Relaxed structures: Fd-3m MgAl2O4(110) on P42/mnm SnO2(100)

1 cell of MgAl2O4(110) on 3 of SnO2(100), with [1-10] along [01-1]; the film is strained by +2.1% and −2.6% in the plane and +0.5% along its normal. The learned potential PET-MAD placed the film on the substrate, for up to three pairs of terminations. DFT then relaxed up to 6 Å on each side of the interface, with the rest of the substrate held and the rest of the film rigid, and the same atoms of each slab alone.

The strained slab of Fd-3m MgAl2O4(110) alone (28 Al, 14 Mg and 56 O atoms), relaxed in r2SCAN+rVV10:
98
Lattice="3.2048 4.7519 0 -6.4097 4.7519 0 0 0 33.6" pbc="T T F"
O -2.503 3.98 6.779
O -0.201 1.45 7.007
Al -1.657 2.514 7.122
Mg -4.044 4.291 7.984
Mg -1.177 5.221 8.039
O 0.717 5.92 7.977
O -2.659 8.458 8.21
Al 2.4 4.887 8.27
O -4.142 6.176 8.333
Al 0.727 2.257 8.413
O -0.772 3.366 8.467
O 1.576 3.61 9.358
Al -3.234 7.233 9.498
O -0.291 1.273 9.622
O -1.756 6.072 9.741
Al -1.679 2.525 9.819
O -3.208 3.585 9.767
Mg 0.754 4.286 11.028
O -2.525 8.181 11.048
O -1.047 3.614 11.149
Al -2.534 4.877 11.065
Mg -5.68 5.353 11.127
O -3.946 6.12 11.086
O 0.693 6.241 11.09
Al -0.922 7.221 11.051
O -3.236 3.603 12.345
O -1.792 6.097 12.345
Al -1.713 2.475 12.505
Al -3.315 7.227 12.505
O -0.189 1.346 12.665
O 1.57 3.604 12.664
Al 0.691 2.476 13.937
O -0.924 3.457 13.937
Mg -4.093 4.292 13.936
Al 2.294 4.851 13.937
Mg -0.935 5.411 13.937
O 0.848 6.108 13.937
O -4.106 6.246 13.937
O -2.671 8.346 13.936
O -0.19 1.345 15.209
O 1.571 3.603 15.209
Al -1.713 2.475 15.369
Al -3.315 7.227 15.369
O -3.237 3.604 15.528
O -1.792 6.098 15.528
O -1.069 3.594 16.8
Mg 0.715 4.292 16.8
Al -2.513 4.851 16.8
Mg -5.742 5.411 16.801
O -3.96 6.108 16.801
O 0.702 6.246 16.8
Al -0.911 7.227 16.801
O -2.527 8.209 16.8
O -3.236 3.603 18.073
O -1.792 6.097 18.073
Al -1.713 2.475 18.233
Al -3.315 7.227 18.233
O -0.189 1.346 18.392
O 1.57 3.604 18.392
Al 0.691 2.476 19.665
O -0.924 3.457 19.664
Mg -4.093 4.292 19.664
Al 2.294 4.851 19.664
Mg -0.935 5.411 19.665
O 0.848 6.108 19.665
O -4.106 6.246 19.664
O -2.671 8.346 19.664
O -0.19 1.345 20.937
O 1.571 3.603 20.937
Al -1.713 2.475 21.097
Al -3.315 7.227 21.096
O -3.237 3.604 21.256
O -1.792 6.098 21.256
O -1.043 3.618 22.442
Al -2.534 4.88 22.531
Mg -5.682 5.354 22.477
O -3.947 6.117 22.507
O 0.692 6.242 22.507
Al -0.924 7.221 22.549
Mg 0.76 4.289 22.569
O -2.526 8.182 22.55
Al -1.676 2.533 23.766
O -3.206 3.582 23.829
O -1.758 6.076 23.858
O -0.303 1.272 23.976
Al -3.236 7.236 24.098
O 1.573 3.613 24.24
O -0.778 3.365 25.13
Al 0.721 2.261 25.179
Al 2.39 4.889 25.331
O -4.147 6.175 25.255
O -2.666 8.457 25.395
Mg -4.047 4.29 25.597
Mg -1.18 5.22 25.555
O 0.708 5.904 25.655
Al -1.664 2.511 26.476
O -0.201 1.453 26.589
O -2.51 3.983 26.809
